Relaxed structures from a DFT study of the reaction Mg(C5H5)2(g) + H* → MgC5H5* + C5H6(g) (exchange with a surface group; the molecule's C atom bonds to the surface group's H atom, and the rest of the molecule stays on the surface) at a surface P atom on H-covered In0.5Ga0.5P(001)-2×2

They can include metastable forms and reference structures, such as a clean host or a free molecule. Learned potentials proposed many of the starting structures, and made any amorphous part.

A slab (Ga12H16In12P32), relaxed in r2SCAN+rVV10 with the first 28 atoms held:
72
Lattice="11.3226 0 0 0 11.3226 0 0 0 27.5" pbc="T T F"
H 0.646 0.646 6
H 6.308 0.646 6
H 2.184 2.184 6
H 7.846 2.184 6
H 5.015 5.015 6
H 10.676 5.015 6
H 0.646 6.308 6
H 6.308 6.308 6
H 2.184 7.846 6
H 7.846 7.846 6
H 5.015 10.676 6
H 10.676 10.676 6
P 1.415 1.415 6.929
P 7.077 1.415 6.929
P 4.246 4.246 6.929
P 9.907 4.246 6.929
P 1.415 7.077 6.929
P 7.077 7.077 6.929
P 4.246 9.907 6.929
P 9.907 9.907 6.929
Ga 2.831 0 8.344
In 8.492 0 8.344
Ga 0 2.831 8.344
Ga 5.661 2.831 8.344
In 2.831 5.661 8.344
Ga 8.492 5.661 8.344
In 0 8.492 8.344
In 5.661 8.492 8.344
P 7.236 4.104 9.65
P 4.236 1.457 9.665
P 1.403 4.134 9.734
P 9.934 1.562 9.807
P 9.797 7.073 9.77
P 4.155 7.179 9.825
P 7.116 9.903 9.848
P 1.478 10.016 9.767
Ga 0.034 0.098 10.995
Ga 2.855 2.813 11.007
In 5.746 5.634 10.992
Ga 8.57 8.59 11.083
In 5.694 0.086 11.332
Ga 8.55 2.888 11.286
In 0.004 5.63 11.266
In 2.846 8.63 11.438
P 1.501 1.393 12.286
P 4.22 4.173 12.338
P 7.147 7.231 12.338
P 9.963 10.027 12.296
P 7.182 1.575 12.829
P 9.839 4.242 12.791
P 1.474 7.01 12.894
P 4.382 9.925 12.989
Ga 5.465 2.982 13.935
Ga 3.14 5.578 13.899
Ga 5.816 8.281 13.941
Ga 8.753 11.3 13.885
In 0.095 2.637 13.991
In 2.859 0.295 14.141
In 8.462 5.968 14.078
In 11.123 8.596 14.076
P 7.711 9.367 15.019
P 2.249 3.682 15.138
P 6.304 4.954 15.081
P 4.796 6.582 15.271
P 0.691 10.71 15.286
P 10.342 0.852 15.453
P 3.864 2.174 15.509
P 9.242 7.844 15.628
H 7.316 9.837 16.295
H 6.511 4.581 16.43
H 1.958 4.098 16.46
H 0.929 10.38 16.64

A slab (C10Ga12H26In12MgP32), relaxed in r2SCAN+rVV10 with the first 28 atoms held:
93
Lattice="11.3226 0 0 0 11.3226 0 0 0 27.5" pbc="T T F"
H 0.646 0.646 6
H 6.308 0.646 6
H 2.184 2.184 6
H 7.846 2.184 6
H 5.015 5.015 6
H 10.676 5.015 6
H 0.646 6.308 6
H 6.308 6.308 6
H 2.184 7.846 6
H 7.846 7.846 6
H 5.015 10.676 6
H 10.676 10.676 6
P 1.415 1.415 6.929
P 7.077 1.415 6.929
P 4.246 4.246 6.929
P 9.907 4.246 6.929
P 1.415 7.077 6.929
P 7.077 7.077 6.929
P 4.246 9.907 6.929
P 9.907 9.907 6.929
Ga 2.831 0 8.344
In 8.492 0 8.344
Ga 0 2.831 8.344
Ga 5.661 2.831 8.344
In 2.831 5.661 8.344
Ga 8.492 5.661 8.344
In 0 8.492 8.344
In 5.661 8.492 8.344
P 7.233 4.106 9.65
P 4.233 1.458 9.661
P 1.407 4.131 9.731
P 9.936 1.56 9.807
P 9.797 7.076 9.769
P 4.149 7.184 9.827
P 7.119 9.9 9.845
P 1.48 10.015 9.773
Ga 0.034 0.097 11.005
Ga 2.849 2.807 11.009
In 5.742 5.636 10.99
Ga 8.576 8.596 11.086
In 5.686 0.076 11.318
Ga 8.552 2.889 11.278
In 0.015 5.638 11.253
In 2.845 8.63 11.451
P 1.511 1.385 12.295
P 4.221 4.164 12.337
P 7.15 7.233 12.336
P 9.97 10.02 12.307
P 7.178 1.56 12.803
P 9.854 4.247 12.766
P 1.465 7.01 12.909
P 4.382 9.939 13
Ga 5.47 2.944 13.91
Ga 3.121 5.548 13.896
Ga 5.84 8.304 13.938
Ga 8.748 11.312 13.873
In 0.091 2.642 13.981
In 8.503 5.98 14.057
In 11.143 8.63 14.133
In 2.824 0.276 14.194
P 6.383 4.881 15.025
H 2.961 8.413 14.97
P 7.718 9.373 15.032
P 2.252 3.669 15.153
P 4.868 6.507 15.214
P 0.633 10.769 15.326
P 10.285 0.907 15.446
P 3.878 2.172 15.514
P 9.237 7.841 15.644
C 2.788 8.528 16.029
H 7.315 9.835 16.309
H 6.573 4.523 16.377
H 1.204 7.006 16.449
H 1.977 4.094 16.477
H 4.226 10.143 16.599
H 0.86 10.453 16.684
C 1.858 7.792 16.805
C 3.451 9.444 16.883
Mg 4.07 7.219 17.699
H 5.014 4.295 18.031
H 6.963 6.178 17.983
C 1.923 8.279 18.131
C 2.905 9.296 18.179
C 5.029 5.226 18.583
C 6.049 6.209 18.559
H 1.334 7.927 18.964
H 3.195 9.854 19.056
C 5.674 7.249 19.445
C 4.026 5.66 19.486
H 3.125 5.119 19.739
H 6.253 8.135 19.662
C 4.429 6.904 20.023
H 3.879 7.493 20.742

A slab (C10Ga12H26In12MgP32), relaxed in r2SCAN+rVV10 with the first 28 atoms held:
93
Lattice="11.3226 0 0 0 11.3226 0 0 0 27.5" pbc="T T F"
H 0.646 0.646 6
H 6.308 0.646 6
H 2.184 2.184 6
H 7.846 2.184 6
H 5.015 5.015 6
H 10.676 5.015 6
H 0.646 6.308 6
H 6.308 6.308 6
H 2.184 7.846 6
H 7.846 7.846 6
H 5.015 10.676 6
H 10.676 10.676 6
P 1.415 1.415 6.929
P 7.077 1.415 6.929
P 4.246 4.246 6.929
P 9.907 4.246 6.929
P 1.415 7.077 6.929
P 7.077 7.077 6.929
P 4.246 9.907 6.929
P 9.907 9.907 6.929
Ga 2.831 0 8.344
In 8.492 0 8.344
Ga 0 2.831 8.344
Ga 5.661 2.831 8.344
In 2.831 5.661 8.344
Ga 8.492 5.661 8.344
In 0 8.492 8.344
In 5.661 8.492 8.344
P 4.234 1.459 9.67
P 1.409 4.127 9.736
P 7.235 4.104 9.653
P 9.935 1.563 9.8
P 9.801 7.069 9.774
P 4.152 7.179 9.815
P 7.116 9.904 9.847
P 1.477 10.018 9.77
Ga 0.037 0.11 10.995
Ga 2.853 2.809 11.025
In 5.729 5.626 10.989
Ga 8.569 8.589 11.081
In 5.694 0.085 11.332
Ga 8.56 2.885 11.28
In 0.009 5.621 11.267
In 2.848 8.623 11.428
P 1.488 1.402 12.306
P 7.123 7.24 12.322
P 9.955 10.044 12.284
P 4.216 4.172 12.358
P 7.189 1.579 12.82
P 9.858 4.215 12.793
P 1.494 6.997 12.888
P 4.375 9.919 12.981
Ga 5.472 2.964 13.934
Ga 5.798 8.278 13.941
Ga 8.754 11.318 13.883
Ga 3.134 5.553 13.95
In 8.421 5.918 14.02
In 11.169 8.625 14.023
In 2.862 0.288 14.14
In 0.127 2.655 14.063
P 7.677 9.402 15.006
P 6.297 4.945 15.093
H 11.175 5.802 15.05
P 2.291 3.647 15.205
P 4.802 6.582 15.291
P 0.69 10.707 15.302
P 10.336 0.841 15.471
P 3.908 2.129 15.512
P 9.225 7.849 15.471
C 0.006 5.751 16.119
H 7.333 9.828 16.311
H 6.538 4.587 16.44
H 1.67 7.21 16.444
H 2.022 4.018 16.54
H 0.906 10.342 16.653
H 9.869 4.187 16.767
C 0.97 6.489 16.848
C 10.655 4.889 17.017
Mg 10.133 7.181 17.88
H 9.198 10.151 18.066
C 0.909 6.063 18.194
C 11.221 5.076 18.298
H 7.257 8.29 18.294
C 9.229 9.263 18.682
C 8.211 8.288 18.802
H 1.525 6.428 19.003
H 10.931 4.558 19.2
C 10.303 8.88 19.523
C 8.654 7.302 19.718
H 11.22 9.431 19.672
H 8.093 6.435 20.039
C 9.942 7.674 20.172
H 10.545 7.132 20.886

A slab (C10Ga12H26In12MgP32), relaxed in r2SCAN+rVV10 with the first 28 atoms held:
93
Lattice="11.3226 0 0 0 11.3226 0 0 0 27.5" pbc="T T F"
H 0.646 0.646 6
H 6.308 0.646 6
H 2.184 2.184 6
H 7.846 2.184 6
H 5.015 5.015 6
H 10.676 5.015 6
H 0.646 6.308 6
H 6.308 6.308 6
H 2.184 7.846 6
H 7.846 7.846 6
H 5.015 10.676 6
H 10.676 10.676 6
P 1.415 1.415 6.929
P 7.077 1.415 6.929
P 4.246 4.246 6.929
P 9.907 4.246 6.929
P 1.415 7.077 6.929
P 7.077 7.077 6.929
P 4.246 9.907 6.929
P 9.907 9.907 6.929
Ga 2.831 0 8.344
In 8.492 0 8.344
Ga 0 2.831 8.344
Ga 5.661 2.831 8.344
In 2.831 5.661 8.344
Ga 8.492 5.661 8.344
In 0 8.492 8.344
In 5.661 8.492 8.344
P 4.24 1.454 9.67
P 1.406 4.129 9.731
P 7.231 4.104 9.651
P 9.931 1.559 9.802
P 9.793 7.076 9.772
P 4.155 7.181 9.818
P 1.48 10.017 9.767
P 7.118 9.902 9.853
Ga 0.026 0.093 10.993
Ga 2.858 2.814 11.008
In 5.753 5.648 10.993
Ga 8.569 8.59 11.099
In 5.702 0.084 11.343
Ga 8.54 2.874 11.277
In 0.004 5.627 11.255
In 2.869 8.646 11.43
P 1.49 1.397 12.276
P 4.217 4.19 12.332
P 9.958 10.033 12.31
P 7.14 7.241 12.358
P 7.189 1.567 12.847
P 9.83 4.227 12.761
P 1.487 7.025 12.855
P 4.401 9.919 13.011
Ga 5.476 3.011 13.917
Ga 3.138 5.615 13.878
Ga 8.75 11.263 13.949
In 0.062 2.626 13.976
Ga 5.853 8.292 14.007
In 2.819 0.264 14.119
In 8.468 5.937 14.062
In 11.14 8.575 14.053
H 5.651 0.304 15.056
P 2.162 3.765 15.085
P 6.302 4.953 15.098
P 7.784 9.302 15.105
P 4.789 6.577 15.286
P 0.692 10.687 15.294
P 3.769 2.235 15.409
P 10.362 0.842 15.479
P 9.319 7.754 15.611
C 5.858 0.282 16.116
H 7.522 1.758 16.325
H 1.892 4.151 16.418
H 6.493 4.561 16.445
H 7.472 9.706 16.419
H 0.956 10.367 16.646
C 6.863 1.029 16.778
H 4.452 10.038 16.863
C 5.238 10.755 17.063
Mg 4.758 1.723 17.833
H 3.796 4.68 17.888
C 6.881 0.621 18.13
C 5.878 10.96 18.307
H 1.912 2.807 18.388
C 3.887 3.837 18.56
C 2.901 2.856 18.822
H 7.54 1.001 18.897
H 5.641 10.457 19.232
C 5.025 3.534 19.348
H 5.939 4.109 19.39
C 3.428 1.948 19.774
C 4.737 2.373 20.105
H 2.909 1.099 20.196
H 5.401 1.892 20.808

A slab (C5Ga12H20In12MgP32), relaxed in r2SCAN+rVV10 with the first 28 atoms held:
82
Lattice="11.3226 0 0 0 11.3226 0 0 0 27.5" pbc="T T F"
H 0.646 0.646 6
H 6.308 0.646 6
H 2.184 2.184 6
H 7.846 2.184 6
H 5.015 5.015 6
H 10.676 5.015 6
H 0.646 6.308 6
H 6.308 6.308 6
H 2.184 7.846 6
H 7.846 7.846 6
H 5.015 10.676 6
H 10.676 10.676 6
P 1.415 1.415 6.929
P 7.077 1.415 6.929
P 4.246 4.246 6.929
P 9.907 4.246 6.929
P 1.415 7.077 6.929
P 7.077 7.077 6.929
P 4.246 9.907 6.929
P 9.907 9.907 6.929
Ga 2.831 0 8.344
In 8.492 0 8.344
Ga 0 2.831 8.344
Ga 5.661 2.831 8.344
In 2.831 5.661 8.344
Ga 8.492 5.661 8.344
In 0 8.492 8.344
In 5.661 8.492 8.344
P 4.234 1.459 9.662
P 1.405 4.132 9.733
P 7.234 4.104 9.653
P 9.934 1.562 9.807
P 9.797 7.074 9.768
P 4.153 7.179 9.824
P 7.116 9.904 9.848
P 1.48 10.014 9.768
Ga 0.036 0.097 10.993
Ga 2.854 2.813 11.01
In 5.742 5.634 10.999
Ga 8.572 8.592 11.083
In 5.698 0.095 11.325
Ga 8.553 2.887 11.287
In 11.319 5.625 11.259
In 2.847 8.628 11.438
P 1.503 1.392 12.287
P 4.232 4.156 12.342
P 7.152 7.231 12.333
P 9.968 10.024 12.296
P 7.185 1.572 12.826
P 9.837 4.246 12.788
P 1.466 7.007 12.889
P 4.378 9.942 12.982
Ga 3.107 5.546 13.87
Ga 5.846 8.334 13.911
Ga 8.757 11.308 13.876
In 0.082 2.635 13.98
Ga 5.511 3.016 13.955
In 8.405 5.925 14.092
In 11.111 8.583 14.08
In 2.855 0.302 14.151
P 7.723 9.375 15.021
P 2.241 3.673 15.137
P 4.849 6.541 15.143
P 6.382 4.852 15.221
P 0.687 10.704 15.284
P 10.342 0.85 15.45
P 3.869 2.182 15.508
P 9.225 7.828 15.62
H 7.316 9.842 16.295
H 1.947 4.103 16.454
H 0.923 10.386 16.642
Mg 5.424 5.508 17.434
H 3.103 4.56 19.134
C 4.084 4.999 19.237
H 3.662 7.189 19.227
C 4.378 6.385 19.298
H 5.411 3.21 19.383
C 5.304 4.285 19.382
C 6.349 5.229 19.526
C 5.779 6.529 19.468
H 6.316 7.461 19.562
H 7.396 5.002 19.663
